Relaxed crystal structures

LiCr2F6 (C2/c), relaxed in r2SCAN+U:
{"group": "C2/c", "cell": {"a": 5.101, "b": 8.526, "c": 9.199, "beta": 94.35}, "sites": [["Li", "4e", 0, 0.3356, 0.25], ["Cr", "4a", 0, 0, 0], ["Cr", "4e", 0, 0.6666, 0.25], ["F", "8f", -0.3627, 0.0073, 0.1365], ["F", "8f", 0.1691, 0.169, 0.1326], ["F", "8f", 0.1498, -0.1709, 0.1326]]}
